Relaxed point defects in Se7S2 (C2)

Each is one defect in a periodic cell, named by the atoms that it adds and removes. Nearby atoms may have rearranged, and its site needn't be the most stable one. Unless it was free, the lattice is the bulk crystal's, which may come from another functional.

One Se vacancy (S16Se55, charge +2), relaxed in r2SCAN+rVV10:
71
Lattice="-7.507 8.5956 0.0286 -7.507 -8.5956 0.0286 -0.0065 0 14.6809" pbc="T T T"
Se -7.49 -3.442 0.098
Se -11.202 -1.168 0.086
Se -7.502 0.87 0.052
Se -11.245 3.086 0.087
Se -6.006 3.636 1.27
Se -6.542 -4.935 1.722
Se -2.874 -2.646 1.707
Se -6.606 -0.592 1.733
Se -14.253 -0.435 1.681
Se -2.904 1.655 1.666
Se -10.387 -2.678 1.776
Se -10.337 1.652 1.767
Se -1.016 -0.18 3.214
Se -8.273 -4.954 3.43
Se -4.586 -2.679 3.37
Se -12.101 -2.563 3.419
Se -8.283 -0.523 3.431
Se -12.054 1.643 3.414
Se -4.52 1.603 3.377
Se -7.678 -7.279 4.819
Se -3.76 3.155 5.03
Se -7.413 -3.455 5.121
Se -3.808 -1.205 5.065
Se -11.219 -1.125 5.089
Se -7.361 0.91 5.092
Se -11.187 3.106 5.077
Se -7.508 6.175 5.426
S -14.435 -0.54 6.643
S -6.816 4.417 6.569
S -6.781 -4.859 6.74
S -10.515 -2.585 6.67
S -3.123 -2.634 6.663
S -6.742 -0.552 6.676
S -10.436 1.698 6.653
S -3.117 1.749 6.655
S -0.91 -0.411 8.047
S -4.633 1.797 8.033
S -8.217 4.015 7.994
S -4.563 -2.667 8.106
S -11.937 -2.484 8.134
S -8.227 -0.523 8.096
S -11.909 1.593 8.07
S -8.276 -4.788 8.156
Se -7.501 -7.728 9.639
Se -3.932 3.22 9.621
Se -7.504 -3.416 9.736
Se -3.856 -1.237 9.683
Se -11.163 -1.121 9.731
Se -7.555 0.917 9.667
Se -11.307 3.042 9.681
Se -7.568 5.345 9.694
Se -2.983 -2.7 11.349
Se -3.109 1.763 11.321
Se -6.725 3.831 11.32
Se -6.686 -4.924 11.396
Se -10.337 -2.649 11.376
Se -14.183 -0.577 11.394
Se -6.681 -0.517 11.37
Se -10.381 1.651 11.395
Se -4.661 -2.711 13.044
Se -12.046 -2.579 13.041
Se -0.912 -0.544 12.962
Se -4.809 1.592 12.963
Se -8.372 3.766 13.044
Se -8.393 -4.829 13.083
Se -8.393 -0.563 13.068
Se -12.071 1.602 13.087
Se -7.544 -7.614 14.598
Se -3.974 3.208 14.642
Se -3.768 -1.229 14.689
Se -7.262 5.111 14.672

One Se vacancy (S16Se55, charge -2), loosely relaxed in r2SCAN+rVV10:
71
Lattice="-7.507 8.5956 0.0286 -7.507 -8.5956 0.0286 -0.0065 0 14.6809" pbc="T T T"
Se -7.522 1.082 0.049
Se -11.245 -1.215 0.094
Se -3.551 2.988 0.075
Se -7.447 5.397 0.053
Se -6.673 -4.804 1.688
Se -2.907 -2.74 1.674
Se -6.69 -0.435 1.708
Se -10.554 1.63 1.73
Se -6.6 3.92 1.742
Se -10.381 -2.652 1.797
Se -14.208 -0.457 1.787
Se -2.622 1.371 1.782
Se -4.607 -2.679 3.34
Se -8.337 -4.847 3.39
Se -8.362 -0.361 3.402
Se -0.769 -0.268 3.442
Se -12.235 1.645 3.416
Se -4.411 1.565 3.356
Se -8.276 3.976 3.382
Se -12.106 -2.611 3.46
Se -7.515 -3.338 5.031
Se -3.751 -1.226 5.028
Se -7.493 1.156 5.028
Se -3.638 3.043 5.018
Se -11.228 -1.188 5.14
Se -11.277 3.12 5.053
Se -7.55 5.794 5.079
S -6.815 -4.818 6.587
S -3.1 -2.645 6.637
S -6.797 -0.313 6.609
S -2.851 1.622 6.607
S -10.557 1.714 6.637
S -6.806 4.13 6.569
S -6.925 7.918 6.601
S -10.486 -2.642 6.706
S -4.604 -2.612 8.037
S -0.806 -0.52 8.028
S -12.047 1.617 8.042
S -4.323 1.677 8.031
S -8.19 3.963 8.027
S -8.222 -4.793 8.06
S -11.93 -2.687 8.144
S -8.228 -0.337 8.066
Se -7.5 -7.807 9.646
Se -7.556 -3.328 9.631
Se -3.87 -1.23 9.64
Se -11.395 3.067 9.627
Se -11.278 -1.239 9.721
Se -7.519 1.083 9.659
Se -3.663 3.061 9.651
Se -7.568 5.369 9.67
Se -6.711 -4.782 11.326
Se -3.02 -2.695 11.32
Se -2.814 1.563 11.338
Se -10.501 1.674 11.348
Se -10.378 -2.673 11.419
Se -14.16 -0.616 11.441
Se -6.71 -0.407 11.354
Se -6.663 3.883 11.357
Se -8.398 -4.795 13.02
Se -4.712 -2.668 13.015
Se -0.894 -0.554 12.994
Se -12.198 1.62 13.034
Se -8.318 3.904 13.049
Se -12.063 -2.708 13.109
Se -8.391 -0.385 13.053
Se -4.49 1.675 13.057
Se -7.533 -7.662 14.672
Se -7.566 -3.323 14.706
Se -3.782 -1.244 14.687
Se -11.353 3.11 14.716

One Se vacancy (S16Se55, charge -4), loosely relaxed in r2SCAN+rVV10:
71
Lattice="-7.507 8.5956 0.0286 -7.507 -8.5956 0.0286 -0.0065 0 14.6809" pbc="T T T"
Se -3.661 3.014 0.028
Se -11.314 -1.299 0.081
Se -6.726 -4.79 1.663
Se -2.931 -2.762 1.688
Se -6.701 -0.445 1.683
Se -2.655 1.453 1.739
Se -10.554 1.699 1.701
Se -6.636 3.937 1.703
Se -10.421 -2.697 1.81
Se -14.225 -0.387 1.753
Se -4.433 1.606 3.328
Se -8.363 -4.841 3.39
Se -4.628 -2.652 3.372
Se -8.36 -0.359 3.4
Se -12.213 1.689 3.396
Se -8.247 4.003 3.402
Se -12.166 -2.582 3.478
Se -0.737 -0.222 3.45
Se -7.533 -3.355 5.041
Se -3.733 -1.194 5.028
Se -7.478 1.149 5.029
Se -3.66 3.067 5.013
Se -11.244 -1.166 5.136
Se -11.242 3.146 5.05
Se -7.569 5.827 5.095
S -6.791 4.154 6.548
S -6.791 -4.834 6.579
S -3.04 -2.599 6.622
S -6.774 -0.338 6.603
S -10.526 1.742 6.649
S -2.885 1.659 6.623
S -7.008 8 6.59
S -10.495 -2.621 6.688
S -4.553 -2.666 8.017
S -8.124 3.955 8.046
S -8.165 -4.829 8.075
S -11.941 -2.691 8.127
S -8.194 -0.364 8.077
S -0.812 -0.432 8.088
S -11.99 1.687 8.079
S -4.337 1.731 8.06
Se -7.444 -3.328 9.633
Se -7.388 -7.838 9.746
Se -11.259 -1.288 9.746
Se -3.851 -1.315 9.672
Se -7.426 0.932 9.738
Se -11.26 3.135 9.676
Se -3.609 3.127 9.673
Se -7.378 5.333 9.703
Se -2.749 -2.716 11.166
Se -6.62 -4.693 11.34
Se -10.243 -2.691 11.318
Se -2.798 1.592 11.327
Se -6.561 3.888 11.34
Se -6.601 -0.619 11.392
Se -10.439 1.687 11.382
Se -14.072 -0.721 11.485
Se -8.5 -4.725 13.032
Se -0.973 -0.632 12.963
Se -8.485 -0.539 13.03
Se -4.535 1.645 13.013
Se -12.206 1.656 13.022
Se -4.901 -2.684 13.143
Se -8.456 3.942 13.065
Se -12.266 -2.764 13.228
Se -7.619 -7.68 14.598
Se -7.603 0.97 14.647
Se -7.723 -3.298 14.704
Se -3.819 -1.306 14.674
Se -11.421 3.191 14.683
Se -7.597 5.386 14.684

One Se vacancy (S16Se55, charge -6), loosely relaxed in r2SCAN+rVV10:
71
Lattice="-7.507 8.5956 0.0286 -7.507 -8.5956 0.0286 -0.0065 0 14.6809" pbc="T T T"
Se -7.75 -7.616 0.109
Se -7.427 -3.29 0.094
Se -11.346 -1.319 0.053
Se -3.641 -1.21 0.114
Se -6.592 -0.41 1.627
Se -6.961 3.734 1.627
Se -6.412 -4.738 1.744
Se -14.26 -0.53 1.718
Se -2.994 1.707 1.714
Se -2.782 -2.91 1.797
Se -10.719 -2.776 1.779
Se -9.225 2.954 2.563
Se -8.442 -0.473 3.113
Se -11.622 2.034 3.334
Se -8.173 -4.756 3.363
Se -0.831 -0.503 3.427
Se -4.691 1.786 3.404
Se -4.455 -2.599 3.489
Se -5.174 5.76 3.529
Se -8.031 1.356 4.556
Se -7.361 -7.526 5.017
Se -11.481 -1.257 4.985
Se -3.751 3.25 5.024
Se -7.504 -3.265 5.081
Se -3.58 -1.113 5.137
Se -7.376 5.286 5.102
Se -11.291 3.174 5.329
S -6.901 -0.138 6.28
S -2.797 1.831 6.497
S -6.936 3.62 6.524
S -10.682 -2.509 6.636
S -6.755 -4.655 6.727
S -14.25 -0.242 6.73
S -2.925 -2.508 6.752
S -10.719 1.547 6.781
S -7.994 -0.239 7.949
S -4.225 1.571 7.951
S -8.323 3.717 8.005
S -12.122 -2.568 8.115
S -0.716 -0.221 8.095
S -8.204 -4.753 8.171
S -4.407 -2.414 8.174
S -12.132 1.62 8.252
Se -6.991 1.022 9.573
Se -3.707 3.048 9.58
Se -7.665 5.168 9.637
Se -7.67 -3.318 9.746
Se -11.304 -1.223 9.731
Se -7.52 -7.447 9.794
Se -3.548 -1.123 9.781
Se -11.287 2.989 9.813
Se -9.956 1.492 11.054
Se -6.351 -0.524 11.225
Se -10.438 -2.764 11.343
Se -2.824 1.739 11.343
Se -6.713 3.867 11.311
Se -2.838 -2.748 11.43
Se -14.357 -0.472 11.45
Se -6.268 -5.205 11.773
Se -8.193 -0.456 12.857
Se -12.261 -2.73 12.992
Se -4.628 1.682 13.017
Se -8.9 3.374 13.002
Se -4.552 -2.605 13.133
Se -1.077 -0.469 13.082
Se -12.48 1.809 13.109
Se -8.311 -4.752 13.176
Se -7.457 1.029 14.553
Se -10.969 2.749 14.595
Se -7.898 5.023 14.588
Se -3.859 3.181 14.689

One Se vacancy (S16Se55, charge +1, atomic moments summing to 0.6 μB), relaxed in r2SCAN+rVV10:
71
Lattice="-7.507 8.5956 0.0286 -7.507 -8.5956 0.0286 -0.0065 0 14.6809" pbc="T T T"
Se -3.697 -1.225 0.03
Se -7.461 0.991 0.031
Se -7.53 -3.455 0.086
Se -11.201 -1.191 0.128
Se -11.209 3.098 0.05
Se -7.502 5.154 0.088
Se -2.892 1.724 1.593
Se -6.565 -4.92 1.715
Se -2.876 -2.686 1.727
Se -14.171 -0.468 1.663
Se -6.628 -0.524 1.691
Se -10.265 1.688 1.74
Se -6.752 3.763 1.72
Se -10.453 -2.72 1.818
Se -0.909 -0.255 3.224
Se -4.564 1.662 3.297
Se -8.294 -4.996 3.417
Se -4.611 -2.665 3.36
Se -8.289 -0.484 3.397
Se -11.977 1.66 3.392
Se -12.17 -2.571 3.454
Se -7.623 -7.349 4.823
Se -3.816 -1.177 5.036
Se -3.765 3.136 4.993
Se -7.445 -3.471 5.1
Se -11.217 -1.15 5.114
Se -7.386 0.948 5.061
Se -11.124 3.126 5.058
Se -7.481 6.111 5.429
S -14.372 -0.613 6.644
S -6.776 -0.511 6.65
S -10.379 1.707 6.63
S -3.097 1.713 6.604
S -6.812 4.362 6.602
S -6.779 -4.84 6.726
S -10.541 -2.612 6.7
S -3.125 -2.588 6.655
S -0.859 -0.429 8.029
S -11.866 1.574 8.028
S -4.591 1.756 8.006
S -8.22 3.997 8.032
S -8.274 -4.804 8.14
S -4.579 -2.631 8.085
S -8.244 -0.482 8.077
S -11.965 -2.523 8.162
Se -7.426 -7.734 9.597
Se -3.885 3.163 9.604
Se -7.555 -3.399 9.721
Se -3.859 -1.215 9.674
Se -7.541 0.937 9.663
Se -11.309 3.023 9.657
Se -7.541 5.323 9.719
Se -11.178 -1.171 9.767
Se -2.977 -2.692 11.332
Se -2.978 1.706 11.263
Se -6.678 -4.876 11.386
Se -10.444 -2.705 11.449
Se -14.134 -0.576 11.366
Se -6.696 -0.515 11.359
Se -10.375 1.633 11.37
Se -6.682 3.826 11.359
Se -0.86 -0.52 12.942
Se -4.634 -2.666 13.05
Se -4.634 1.657 12.981
Se -8.39 3.741 13.015
Se -8.394 -4.867 13.057
Se -12.151 -2.592 13.126
Se -8.355 -0.514 13.072
Se -12.065 1.612 13.061
Se -7.499 -7.626 14.606
Se -3.831 3.187 14.628

One Se vacancy (S16Se55, charge -1, atomic moments summing to 0.6 μB), relaxed in r2SCAN+rVV10:
71
Lattice="-7.507 8.5956 0.0286 -7.507 -8.5956 0.0286 -0.0065 0 14.6809" pbc="T T T"
Se -7.531 -3.305 0.028
Se -7.52 1.058 0.039
Se -7.466 5.339 0.036
Se -11.241 -1.199 0.089
Se -3.622 3.039 0.06
Se -6.647 -4.803 1.687
Se -2.933 -2.678 1.682
Se -6.657 -0.441 1.705
Se -2.753 1.513 1.731
Se -10.519 1.625 1.743
Se -6.581 3.863 1.708
Se -10.362 -2.658 1.768
Se -14.217 -0.476 1.81
Se -8.326 -4.852 3.376
Se -12.074 -2.63 3.441
Se -4.636 -2.65 3.35
Se -8.332 -0.417 3.4
Se -4.499 1.646 3.364
Se -12.213 1.652 3.418
Se -8.278 3.894 3.358
Se -0.708 -0.389 3.498
Se -3.767 -1.194 5.029
Se -3.656 3.093 5.04
Se -7.539 5.471 5.005
Se -7.503 -3.388 5.052
Se -11.222 -1.189 5.126
Se -7.464 1.069 5.051
Se -11.274 3.114 5.055
S -14.478 -0.425 6.533
S -6.826 -4.867 6.618
S -3.097 -2.618 6.63
S -6.79 -0.393 6.636
S -10.533 1.701 6.63
S -2.899 1.658 6.609
S -6.779 3.99 6.603
S -10.515 -2.617 6.719
S -4.58 -2.605 8.049
S -0.69 -0.48 8.021
S -12.012 1.604 8.043
S -4.371 1.677 8.039
S -8.21 3.913 8.044
S -8.248 -4.8 8.073
S -11.979 -2.592 8.148
S -8.24 -0.378 8.075
Se -7.555 -3.336 9.632
Se -3.848 -1.211 9.641
Se -11.377 3.06 9.633
Se -3.709 3.078 9.649
Se -7.505 -7.643 9.684
Se -11.263 -1.187 9.735
Se -7.522 1.042 9.662
Se -7.531 5.303 9.669
Se -6.68 -4.756 11.348
Se -2.999 -2.676 11.325
Se -2.859 1.599 11.338
Se -10.391 -2.664 11.406
Se -14.197 -0.531 11.397
Se -6.707 -0.434 11.364
Se -10.454 1.689 11.356
Se -6.659 3.825 11.355
Se -8.376 -4.776 13.028
Se -4.686 -2.653 13.02
Se -0.882 -0.511 13.012
Se -8.399 -0.405 13.048
Se -12.171 1.631 13.029
Se -4.548 1.664 13.041
Se -8.334 3.861 13.046
Se -12.082 -2.676 13.096
Se -7.522 -7.624 14.696
Se -3.784 -1.201 14.691
Se -11.321 3.099 14.722

One S vacancy (S15Se56, charge +2), relaxed in r2SCAN+rVV10:
71
Lattice="-7.507 8.5956 0.0286 -7.507 -8.5956 0.0286 -0.0065 0 14.6809" pbc="T T T"
Se -7.499 -7.669 0.04
Se -7.472 -3.248 0.042
Se -3.702 -1.168 0.023
Se -7.425 0.896 0.044
Se -3.621 3.188 0.041
Se -6.628 3.785 1.649
Se -6.6 -4.689 1.746
Se -2.816 -2.67 1.688
Se -10.49 -2.56 1.686
Se -14.182 -0.587 1.73
Se -6.416 -0.521 1.675
Se -10.456 1.589 1.7
Se -2.77 1.72 1.733
Se -8.356 3.727 3.31
Se -8.273 -4.364 3.411
Se -12.157 -2.61 3.394
Se -4.497 -2.602 3.361
Se -8.201 -0.573 3.38
Se -0.846 -0.524 3.37
Se -12.152 1.62 3.366
Se -4.516 1.745 3.359
Se -7.576 -2.553 4.685
Se -11.314 3.092 5.044
Se -3.766 3.269 4.998
Se -7.536 5.134 5.038
Se -7.429 -7.694 5.075
Se -3.648 -1.198 5.08
Se -11.285 -1.147 5.067
Se -7.414 1.123 5.121
S -10.516 -2.561 6.645
S -10.582 1.68 6.628
S -3.013 1.763 6.563
S -6.848 3.673 6.632
S -3.061 -2.677 6.666
S -14.32 -0.568 6.669
S -6.647 -0.193 6.716
S -0.778 -0.521 8.038
S -12.06 1.701 8.049
S -11.988 -2.675 8.062
S -4.548 -2.618 8.07
S -8.16 -0.385 8.103
S -4.287 1.787 8.09
S -8.318 3.73 8.073
S -9.024 -4.904 8.598
Se -7.565 5.164 9.618
Se -7.521 -7.73 9.652
Se -7.85 -3.477 9.733
Se -11.372 -1.203 9.654
Se -3.798 -1.219 9.651
Se -7.503 0.979 9.736
Se -11.329 3.064 9.668
Se -3.444 3.235 9.761
Se -2.919 -2.665 11.336
Se -10.495 1.59 11.349
Se -6.647 3.773 11.31
Se -6.705 -4.797 11.364
Se -10.518 -2.559 11.42
Se -14.189 -0.577 11.366
Se -6.624 -0.545 11.365
Se -2.638 1.529 11.442
Se -4.587 -2.633 13.04
Se -8.316 -0.539 13.048
Se -0.899 -0.504 13.013
Se -12.189 1.66 13.034
Se -4.395 1.711 13.019
Se -8.354 3.694 12.989
Se -8.342 -4.737 13.098
Se -12.243 -2.645 13.072
Se -7.563 5.208 14.647
Se -11.382 -1.12 14.688
Se -11.258 3.091 14.698

One S vacancy (S15Se56, charge -2), relaxed in r2SCAN+rVV10:
71
Lattice="-7.507 8.5956 0.0286 -7.507 -8.5956 0.0286 -0.0065 0 14.6809" pbc="T T T"
Se -3.86 -1.2 0.024
Se -7.494 -7.585 0.065
Se -11.135 -1.256 0.074
Se -6.568 -4.81 1.676
Se -3.012 -2.612 1.698
Se -6.692 -0.466 1.704
Se -10.308 1.681 1.725
Se -2.954 1.661 1.686
Se -6.666 3.865 1.707
Se -10.277 -2.76 1.771
Se -14.161 -0.474 1.787
Se -4.924 -2.732 3.441
Se -11.992 -2.636 3.435
Se -8.388 -0.386 3.376
Se -0.82 -0.341 3.417
Se -12.033 1.65 3.39
Se -4.661 1.668 3.352
Se -8.376 3.897 3.389
Se -8.12 -4.772 3.486
Se -3.919 -1.26 5.024
Se -3.774 3.109 5.032
Se -7.411 -7.483 5.108
Se -7.155 -3.375 5.085
Se -11.103 -1.24 5.118
Se -7.523 1.044 5.05
Se -11.293 3.138 5.088
Se -7.511 5.355 5.059
S -10.296 -2.711 6.645
S -3.145 -2.606 6.625
S -6.812 -0.421 6.627
S -3.102 1.658 6.604
S -6.799 3.921 6.643
S -14.334 -0.397 6.749
S -10.541 1.737 6.688
S -8.132 -5.133 8.048
S -4.556 1.691 8.047
S -11.801 -2.693 8.053
S -4.633 -2.676 8.052
S -8.234 -0.423 8.084
S -0.787 -0.262 8.093
S -12.027 1.736 8.102
S -8.236 3.943 8.101
Se -7.566 -3.647 9.521
Se -7.6 -7.354 9.642
Se -3.916 -1.239 9.621
Se -3.839 3.091 9.644
Se -11.188 -1.286 9.656
Se -7.523 0.992 9.67
Se -11.313 3.119 9.702
Se -7.5 5.375 9.666
Se -10.248 -2.733 11.33
Se -2.981 -2.618 11.318
Se -6.69 -0.51 11.336
Se -2.986 1.637 11.334
Se -6.643 3.883 11.33
Se -6.702 -4.867 11.395
Se -14.248 -0.416 11.405
Se -10.39 1.637 11.351
Se -4.684 -2.674 13.002
Se -11.969 -2.65 13.046
Se -8.377 -0.469 13.025
Se -0.881 -0.426 13.026
Se -4.701 1.656 13.018
Se -8.348 3.889 13.013
Se -8.412 -4.83 13.083
Se -12.039 1.609 13.068
Se -7.51 -3.342 14.701
Se -7.513 1.023 14.673
Se -11.201 3.129 14.71
Se -3.831 3.119 14.69
Se -7.488 5.344 14.691

One S vacancy (S15Se56, charge -4), loosely relaxed in r2SCAN+rVV10:
71
Lattice="-7.507 8.5956 0.0286 -7.507 -8.5956 0.0286 -0.0065 0 14.6809" pbc="T T T"
Se -3.838 -1.21 0.042
Se -7.439 0.948 0.037
Se -7.469 -7.543 0.079
Se -7.54 -3.514 0.132
Se -3.765 3.158 0.051
Se -10.774 3.314 0.065
Se -11.088 -1.357 0.15
Se -6.26 -4.975 1.448
Se -2.779 -2.563 1.625
Se -6.675 -0.619 1.708
Se -2.993 1.642 1.727
Se -10.097 1.747 1.684
Se -6.582 3.887 1.683
Se -14.158 -0.46 1.769
Se -9.962 -3.079 2.089
Se -5.124 -3.077 3.334
Se -4.817 1.577 3.313
Se -11.936 1.731 3.305
Se -8.397 -0.503 3.375
Se -0.876 -0.42 3.364
Se -8.386 3.979 3.37
Se -11.954 -2.607 3.465
Se -8.64 -4.612 3.737
Se -4.106 -1.462 4.906
Se -7.533 -7.48 5.032
Se -7.076 -3.484 4.957
Se -7.614 1.064 4.987
Se -4.098 3.046 5.006
Se -11.273 3.206 5.02
Se -7.541 5.394 5.058
Se -11.08 -1.261 5.154
S -3.257 -2.618 6.588
S -6.849 -0.326 6.608
S -3.261 1.649 6.567
S -10.389 -2.772 6.702
S -14.349 -0.301 6.697
S -10.509 1.789 6.654
S -6.878 3.919 6.658
S -8.009 -5.102 7.974
S -11.865 -2.66 8.122
S -4.726 -2.664 8.058
S -8.268 -0.39 8.063
S -0.772 -0.22 8.078
S -4.601 1.711 8.106
S -11.992 1.778 8.061
S -8.296 4.02 8.126
Se -7.597 -3.627 9.5
Se -3.974 -1.247 9.616
Se -3.731 3.106 9.643
Se -7.566 -7.348 9.661
Se -11.185 -1.242 9.693
Se -7.584 1.009 9.689
Se -11.326 3.178 9.67
Se -7.501 5.433 9.678
Se -3.029 -2.63 11.309
Se -2.965 1.623 11.337
Se -6.543 3.927 11.262
Se -6.698 -4.82 11.377
Se -10.233 -2.701 11.351
Se -6.769 -0.5 11.351
Se -14.242 -0.34 11.442
Se -10.411 1.726 11.385
Se -4.698 -2.671 13.034
Se -0.904 -0.403 13.042
Se -4.68 1.721 13.028
Se -8.225 3.837 12.988
Se -8.426 -4.878 13.072
Se -11.929 -2.657 13.1
Se -8.444 -0.478 13.086
Se -11.939 1.875 13.167
Se -7.339 5.313 14.657

One S vacancy (S15Se56, charge +1, atomic moments summing to 0.6 μB), loosely relaxed in r2SCAN+rVV10:
71
Lattice="-7.507 8.5956 0.0286 -7.507 -8.5956 0.0286 -0.0065 0 14.6809" pbc="T T T"
Se -7.497 -7.656 0.034
Se -3.676 3.178 0.022
Se -7.479 -3.27 0.065
Se -11.261 -1.161 0.098
Se -6.521 -4.74 1.691
Se -2.919 -2.645 1.685
Se -14.201 -0.56 1.743
Se -6.597 -0.455 1.71
Se -10.318 1.665 1.664
Se -2.825 1.691 1.691
Se -6.65 3.827 1.677
Se -10.416 -2.637 1.77
Se -12.046 1.627 3.316
Se -4.555 1.722 3.337
Se -8.363 3.806 3.347
Se -12.127 -2.61 3.436
Se -4.653 -2.647 3.364
Se -0.873 -0.46 3.373
Se -8.295 -0.41 3.391
Se -8.15 -4.663 3.485
Se -3.762 -1.224 5.044
Se -7.458 1.087 5.036
Se -11.302 3.108 5.019
Se -3.751 3.224 4.978
Se -7.542 5.262 5.041
Se -7.399 -7.657 5.075
Se -7.312 -3.285 5.086
Se -11.237 -1.161 5.103
S -3.018 1.713 6.53
S -3.145 -2.673 6.641
S -6.699 -0.317 6.635
S -10.534 1.718 6.616
S -6.794 3.858 6.64
S -10.5 -2.584 6.679
S -14.304 -0.542 6.668
S -0.777 -0.503 8.021
S -12.021 1.693 8.025
S -4.321 1.754 8.038
S -11.974 -2.637 8.107
S -4.619 -2.621 8.067
S -8.152 -0.385 8.076
S -8.258 3.838 8.07
S -9.039 -4.932 8.569
Se -3.832 -1.234 9.636
Se -11.333 3.082 9.639
Se -7.569 5.281 9.634
Se -7.526 -7.727 9.652
Se -7.877 -3.515 9.722
Se -11.316 -1.194 9.703
Se -7.463 1 9.686
Se -3.492 3.221 9.714
Se -2.955 -2.678 11.326
Se -6.64 -0.528 11.344
Se -10.425 1.632 11.31
Se -6.607 3.88 11.296
Se -6.726 -4.826 11.36
Se -14.197 -0.555 11.379
Se -2.714 1.548 11.42
Se -10.512 -2.595 11.462
Se -4.642 -2.653 13.015
Se -8.326 -0.471 13.03
Se -0.918 -0.494 13.011
Se -12.094 1.651 13.014
Se -4.474 1.715 12.997
Se -8.32 3.762 12.973
Se -8.355 -4.74 13.104
Se -12.217 -2.609 13.142
Se -3.77 -1.188 14.684
Se -7.431 1.005 14.671
Se -11.197 3.125 14.66
Se -7.576 5.256 14.665

One S vacancy (S15Se56, charge -1, atomic moments summing to 0.6 μB), relaxed in r2SCAN+rVV10:
71
Lattice="-7.507 8.5956 0.0286 -7.507 -8.5956 0.0286 -0.0065 0 14.6809" pbc="T T T"
Se -7.491 -3.369 0.032
Se -3.834 -1.189 0.016
Se -7.477 -7.576 0.054
Se -11.196 -1.213 0.076
Se -6.542 -4.836 1.671
Se -3.02 -2.622 1.713
Se -6.675 -0.485 1.703
Se -10.318 1.666 1.727
Se -2.911 1.663 1.668
Se -6.663 3.855 1.698
Se -10.343 -2.715 1.755
Se -14.165 -0.473 1.777
Se -4.622 1.665 3.334
Se -4.801 -2.714 3.414
Se -12.052 -2.622 3.425
Se -8.366 -0.436 3.377
Se -0.83 -0.353 3.407
Se -12.038 1.651 3.391
Se -8.363 3.868 3.379
Se -8.175 -4.76 3.457
Se -3.853 -1.231 5.034
Se -7.507 1.016 5.045
Se -3.751 3.118 5.011
Se -7.41 -7.516 5.106
Se -11.163 -1.21 5.105
Se -11.269 3.133 5.081
Se -7.527 5.338 5.052
Se -7.282 -3.506 5.161
S -3.133 -2.609 6.64
S -6.808 -0.432 6.631
S -3.057 1.691 6.598
S -6.797 3.911 6.638
S -10.399 -2.666 6.659
S -14.323 -0.43 6.719
S -10.516 1.732 6.675
S -8.123 -4.879 8
S -4.517 1.704 8.036
S -4.62 -2.66 8.059
S -11.885 -2.648 8.079
S -8.232 -0.432 8.088
S -0.77 -0.334 8.075
S -12.002 1.727 8.087
S -8.233 3.921 8.096
Se -7.597 -3.554 9.575
Se -3.907 -1.223 9.629
Se -3.801 3.102 9.635
Se -7.548 -7.472 9.659
Se -11.233 -1.243 9.682
Se -7.517 0.981 9.679
Se -11.302 3.113 9.695
Se -7.515 5.347 9.67
Se -2.986 -2.619 11.329
Se -2.959 1.638 11.323
Se -6.649 3.873 11.344
Se -6.652 -4.881 11.397
Se -10.361 -2.702 11.373
Se -6.695 -0.517 11.353
Se -14.225 -0.408 11.387
Se -10.382 1.643 11.35
Se -4.677 -2.681 13.017
Se -8.383 -0.484 13.038
Se -0.874 -0.424 13.023
Se -4.661 1.659 13.008
Se -8.358 3.866 13.018
Se -8.363 -4.833 13.058
Se -12.072 -2.633 13.069
Se -12.037 1.621 13.064
Se -7.518 1 14.692
Se -11.188 3.116 14.712
Se -3.787 3.125 14.674
Se -7.535 5.334 14.704

One S vacancy (S15Se56, charge -3, atomic moments summing to 0.6 μB), relaxed in r2SCAN+rVV10:
71
Lattice="-7.507 8.5956 0.0286 -7.507 -8.5956 0.0286 -0.0065 0 14.6809" pbc="T T T"
Se -3.862 -1.218 0.014
Se -3.791 3.134 0.031
Se -11.022 3.207 0.05
Se -7.491 -7.557 0.076
Se -11.047 -1.36 0.132
Se -6.461 -4.834 1.516
Se -2.948 -2.601 1.652
Se -6.675 -0.528 1.697
Se -10.26 1.725 1.736
Se -2.963 1.659 1.715
Se -6.635 3.88 1.696
Se -14.164 -0.447 1.796
Se -10.068 -2.922 1.882
Se -11.909 -2.677 3.445
Se -8.369 -0.452 3.371
Se -0.861 -0.343 3.395
Se -4.723 1.642 3.352
Se -12.04 1.728 3.37
Se -8.383 3.948 3.383
Se -5.069 -2.869 3.457
Se -8.391 -4.733 3.653
Se -4.023 -1.331 4.968
Se -7.571 1.062 5.016
Se -7.538 -7.41 5.06
Se -7.127 -3.485 5.095
Se -11.049 -1.289 5.124
Se -3.893 3.061 5.053
Se -11.288 3.193 5.071
Se -7.511 5.388 5.052
S -3.185 -2.588 6.602
S -6.84 -0.359 6.623
S -3.203 1.602 6.62
S -6.812 3.939 6.64
S -10.286 -2.755 6.68
S -14.32 -0.326 6.697
S -10.531 1.774 6.671
S -8.126 -5.169 8.006
S -11.795 -2.69 8.081
S -4.659 -2.665 8.051
S -8.257 -0.376 8.084
S -0.752 -0.281 8.064
S -4.62 1.697 8.093
S -12.007 1.768 8.092
S -8.244 3.988 8.102
Se -7.587 -3.671 9.481
Se -7.598 -7.379 9.638
Se -3.934 -1.229 9.611
Se -11.169 -1.288 9.682
Se -7.559 1.042 9.681
Se -3.813 3.088 9.66
Se -11.304 3.154 9.697
Se -7.478 5.413 9.663
Se -10.208 -2.743 11.338
Se -2.976 -2.607 11.296
Se -6.729 -0.479 11.328
Se -3.008 1.612 11.348
Se -6.607 3.912 11.307
Se -6.709 -4.874 11.353
Se -14.239 -0.405 11.425
Se -10.387 1.673 11.359
Se -8.429 -4.877 13.032
Se -4.679 -2.684 12.986
Se -8.393 -0.452 13.043
Se -0.883 -0.425 13.042
Se -4.718 1.682 13.039
Se -8.306 3.894 13.01
Se -11.926 -2.645 13.074
Se -11.987 1.705 13.103
Se -7.52 -3.417 14.68
Se -7.5 1.008 14.7
Se -7.422 5.347 14.687
